Relaxed structures from a DFT study of these cases:
- a bilayer of α-In2Se3-type Ga2S3 (fourfold side up) on α-In2Se3-type Ga2S3 (fourfold side down) in AbBcA BaCcB stacking; sites lettered from the bottom, anions in capitals
- a bilayer of α-In2Se3-type Ga2S3 (fourfold side up) on α-In2Se3-type Ga2S3 (fourfold side down) midway between AbBcA BaCcB and AbBcA CbAaC stacking; sites lettered from the bottom, anions in capitals
- a bilayer of α-In2Se3-type Ga2S3 (fourfold side up) on α-In2Se3-type Ga2S3 (fourfold side down) in AbBcA AcBbA stacking; sites lettered from the bottom, anions in capitals
- a bilayer of α-In2Se3-type Ga2S3 (fourfold side up) on α-In2Se3-type Ga2S3 (fourfold side down) sliding from AbBcA BaCcB to AbBcA CbAaC stacking; sites lettered from the bottom, anions in capitals
- a bilayer of α-In2Se3-type Ga2S3 (fourfold side up) on α-In2Se3-type Ga2S3 (fourfold side down) with its upper layer shifted 1/6 of the cell's long diagonal from AbBcA AcBbA stacking; sites lettered from the bottom, anions in capitals
- a bilayer of α-In2Se3-type Ga2S3 (fourfold side up) on α-In2Se3-type Ga2S3 (fourfold side down) with its upper layer shifted 5/12 of the cell's long diagonal from AbBcA AcBbA stacking; sites lettered from the bottom, anions in capitals

They can include metastable forms, forms that only their symmetry keeps from distorting, and reference structures, such as a clean host or a free molecule. Many lattices were held, and may come from another functional.

A free-standing sheet (4 Ga and 6 S atoms), relaxed in r2SCAN+rVV10:
10
Lattice="3.1114 -1.7964 0 3.1114 1.7964 0 0 0 30" pbc="T T F"
S 0 0 7.194
Ga 2.074 0 8.237
S 2.074 0 10.427
Ga 4.149 0 11.971
S 0 0 13.101
S 0 0 16.899
Ga 4.149 0 18.029
S 2.074 0 19.573
Ga 2.074 0 21.763
S 0 0 22.806

A free-standing sheet (4 Ga and 6 S atoms), relaxed in r2SCAN+rVV10 with the layers' lateral shift held:
10
Lattice="3.1114 -1.7964 0 3.1114 1.7964 0 0 0 30" pbc="T T F"
S 0.103 0 7.372
Ga 2.178 0 8.415
S 2.071 0 10.603
Ga 4.049 0 12.152
S 6.119 0 13.281
S 1.126 0 16.72
Ga 5.276 0 17.849
S 3.118 0 19.396
Ga 3.018 0 21.584
S 0.944 0 22.627

A free-standing sheet (4 Ga and 6 S atoms), relaxed in r2SCAN+rVV10:
10
Lattice="3.1114 -1.7964 0 3.1114 1.7964 0 0 0 30" pbc="T T F"
S 0 0 7.522
Ga 2.074 0 8.565
S 2.074 0 10.754
Ga 4.149 0 12.298
S 0 0 13.427
S 2.074 0 16.573
Ga 0 0 17.702
S 4.149 0 19.245
Ga 4.149 0 21.435
S 2.074 0 22.478

A free-standing sheet (4 Ga and 6 S atoms), relaxed in r2SCAN+rVV10 with the layers' lateral shift held:
10
Lattice="3.1114 -1.7964 0 3.1114 1.7964 0 0 0 30" pbc="T T F"
S 6.186 0 7.492
Ga 2.037 0 8.535
S 2.076 0 10.724
Ga 4.184 0 12.268
S 0.037 0 13.397
S 2.575 0 16.603
Ga 0.501 0 17.732
S 4.666 0 19.275
Ga 4.685 0 21.465
S 2.611 0 22.508

A free-standing sheet (4 Ga and 6 S atoms), relaxed in r2SCAN+rVV10 with the layers' lateral shift held:
10
Lattice="3.1114 -1.7964 0 3.1114 1.7964 0 0 0 30" pbc="T T F"
S 6.219 0 7.465
Ga 2.071 0 8.508
S 2.074 0 10.698
Ga 4.151 0 12.241
S 0.005 0 13.37
S 3.117 0 16.63
Ga 1.04 0 17.759
S 5.185 0 19.302
Ga 5.182 0 21.492
S 3.108 0 22.535

A free-standing sheet (4 Ga and 6 S atoms), relaxed in rev-vdW-DF2:
10
Lattice="3.132 -1.8082 0 3.132 1.8082 0 0 0 30" pbc="T T F"
S 0 0 7.175
Ga 2.088 0 8.235
S 2.088 0 10.446
Ga 4.176 0 11.99
S 0 0 13.137
S 0 0 16.863
Ga 4.176 0 18.01
S 2.088 0 19.554
Ga 2.088 0 21.765
S 0 0 22.825

A free-standing sheet (4 Ga and 6 S atoms), relaxed in rev-vdW-DF2 with the layers' lateral shift held:
10
Lattice="3.132 -1.8082 0 3.132 1.8082 0 0 0 30" pbc="T T F"
S 0.106 0 7.358
Ga 2.195 0 8.418
S 2.082 0 10.626
Ga 4.076 0 12.175
S 6.157 0 13.321
S 1.133 0 16.68
Ga 5.308 0 17.826
S 3.141 0 19.373
Ga 3.039 0 21.581
S 0.951 0 22.642

A free-standing sheet (4 Ga and 6 S atoms), relaxed in rev-vdW-DF2:
10
Lattice="3.132 -1.8082 0 3.132 1.8082 0 0 0 30" pbc="T T F"
S 0 0 7.504
Ga 2.088 0 8.564
S 2.088 0 10.775
Ga 4.176 0 12.318
S 0 0 13.465
S 2.088 0 16.535
Ga 0 0 17.682
S 4.176 0 19.225
Ga 4.176 0 21.436
S 2.088 0 22.496

A free-standing sheet (4 Ga and 6 S atoms), relaxed in rev-vdW-DF2 with the layers' lateral shift held:
10
Lattice="3.132 -1.8082 0 3.132 1.8082 0 0 0 30" pbc="T T F"
S 6.219 0 7.479
Ga 2.043 0 8.539
S 2.092 0 10.75
Ga 4.218 0 12.294
S 0.044 0 13.44
S 2.581 0 16.56
Ga 0.493 0 17.707
S 4.695 0 19.25
Ga 4.729 0 21.46
S 2.641 0 22.521

A free-standing sheet (4 Ga and 6 S atoms), relaxed in rev-vdW-DF2 with the layers' lateral shift held:
10
Lattice="3.132 -1.8082 0 3.132 1.8082 0 0 0 30" pbc="T T F"
S 6.256 0 7.443
Ga 2.08 0 8.504
S 2.088 0 10.714
Ga 4.182 0 12.258
S 0.009 0 13.405
S 3.141 0 16.595
Ga 1.05 0 17.742
S 5.22 0 19.286
Ga 5.212 0 21.496
S 3.124 0 22.557

A free-standing sheet (4 Ga and 6 S atoms), relaxed in optB86b-vdW:
10
Lattice="3.1262 -1.8049 0 3.1262 1.8049 0 0 0 30" pbc="T T F"
S 0 0 7.175
Ga 2.084 0 8.237
S 2.084 0 10.446
Ga 4.168 0 11.988
S 0 0 13.137
S 0 0 16.863
Ga 4.168 0 18.012
S 2.084 0 19.554
Ga 2.084 0 21.763
S 0 0 22.825

A free-standing sheet (4 Ga and 6 S atoms), relaxed in optB86b-vdW with the layers' lateral shift held:
10
Lattice="3.1262 -1.8049 0 3.1262 1.8049 0 0 0 30" pbc="T T F"
S 0.106 0 7.361
Ga 2.192 0 8.423
S 2.077 0 10.628
Ga 4.068 0 12.176
S 6.145 0 13.324
S 1.132 0 16.677
Ga 5.3 0 17.825
S 3.137 0 19.371
Ga 3.031 0 21.577
S 0.947 0 22.639

A free-standing sheet (4 Ga and 6 S atoms), relaxed in optB86b-vdW:
10
Lattice="3.1262 -1.8049 0 3.1262 1.8049 0 0 0 30" pbc="T T F"
S 0 0 7.503
Ga 2.084 0 8.566
S 2.084 0 10.774
Ga 4.168 0 12.317
S 0 0 13.464
S 2.084 0 16.536
Ga 0 0 17.684
S 4.168 0 19.225
Ga 4.168 0 21.434
S 2.084 0 22.497

A free-standing sheet (4 Ga and 6 S atoms), relaxed in optB86b-vdW with the layers' lateral shift held:
10
Lattice="3.1262 -1.8049 0 3.1262 1.8049 0 0 0 30" pbc="T T F"
S 6.209 0 7.477
Ga 2.04 0 8.539
S 2.088 0 10.747
Ga 4.209 0 12.291
S 0.042 0 13.438
S 2.577 0 16.562
Ga 0.492 0 17.71
S 4.686 0 19.252
Ga 4.72 0 21.461
S 2.635 0 22.523

A free-standing sheet (4 Ga and 6 S atoms), relaxed in optB86b-vdW with the layers' lateral shift held:
10
Lattice="3.1262 -1.8049 0 3.1262 1.8049 0 0 0 30" pbc="T T F"
S 6.245 0 7.445
Ga 2.077 0 8.507
S 2.085 0 10.715
Ga 4.174 0 12.258
S 0.008 0 13.405
S 3.134 0 16.595
Ga 1.048 0 17.742
S 5.211 0 19.285
Ga 5.203 0 21.493
S 3.119 0 22.555

A free-standing sheet (4 Ga and 6 S atoms), relaxed in LDA:
10
Lattice="3.0781 -1.7772 0 3.0781 1.7772 0 0 0 29" pbc="T T F"
S 0 0 6.762
Ga 2.052 0 7.81
S 2.052 0 9.992
Ga 4.104 0 11.504
S 0 0 12.64
S 0 0 16.36
Ga 4.104 0 17.496
S 2.052 0 19.008
Ga 2.052 0 21.19
S 0 0 22.238

A free-standing sheet (4 Ga and 6 S atoms), relaxed in LDA with the layers' lateral shift held:
10
Lattice="3.0781 -1.7772 0 3.0781 1.7772 0 0 0 29" pbc="T T F"
S 0.063 0 6.945
Ga 2.116 0 7.993
S 2.046 0 10.174
Ga 4.046 0 11.688
S 6.093 0 12.824
S 1.08 0 16.177
Ga 5.182 0 17.312
S 3.085 0 18.825
Ga 3.022 0 21.007
S 0.97 0 22.055

A free-standing sheet (4 Ga and 6 S atoms), relaxed in LDA:
10
Lattice="3.0781 -1.7772 0 3.0781 1.7772 0 0 0 29" pbc="T T F"
S 0 0 7.142
Ga 2.052 0 8.191
S 2.052 0 10.373
Ga 4.104 0 11.884
S 0 0 13.021
S 2.052 0 15.98
Ga 0 0 17.116
S 4.104 0 18.626
Ga 4.104 0 20.809
S 2.052 0 21.858

A free-standing sheet (4 Ga and 6 S atoms), relaxed in LDA with the layers' lateral shift held:
10
Lattice="3.0781 -1.7772 0 3.0781 1.7772 0 0 0 29" pbc="T T F"
S 6.118 0 7.107
Ga 2.014 0 8.156
S 2.056 0 10.338
Ga 4.139 0 11.849
S 0.038 0 12.986
S 2.544 0 16.015
Ga 0.492 0 17.151
S 4.614 0 18.662
Ga 4.639 0 20.844
S 2.587 0 21.893

A free-standing sheet (4 Ga and 6 S atoms), relaxed in LDA with the layers' lateral shift held:
10
Lattice="3.0781 -1.7772 0 3.0781 1.7772 0 0 0 29" pbc="T T F"
S 6.148 0 7.072
Ga 2.043 0 8.12
S 2.052 0 10.303
Ga 4.111 0 11.814
S 0.01 0 12.95
S 3.088 0 16.05
Ga 1.033 0 17.186
S 5.131 0 18.697
Ga 5.122 0 20.88
S 3.07 0 21.928

A free-standing sheet (4 Ga and 6 S atoms), relaxed in r2SCAN+rVV10 with the layers' lateral shift held:
10
Lattice="3.1114 -1.7964 0 3.1114 1.7964 0 0 0 30" pbc="T T F"
S 3.106 1.731 7.418
Ga 2.068 -0.066 8.461
S 2.074 0.002 10.649
Ga 4.154 0.064 12.195
S 3.119 -1.731 13.324
S 3.119 0.384 16.676
Ga 1.042 0.385 17.805
S 5.185 0.447 19.351
Ga 5.18 0.515 21.539
S 3.106 0.514 22.582
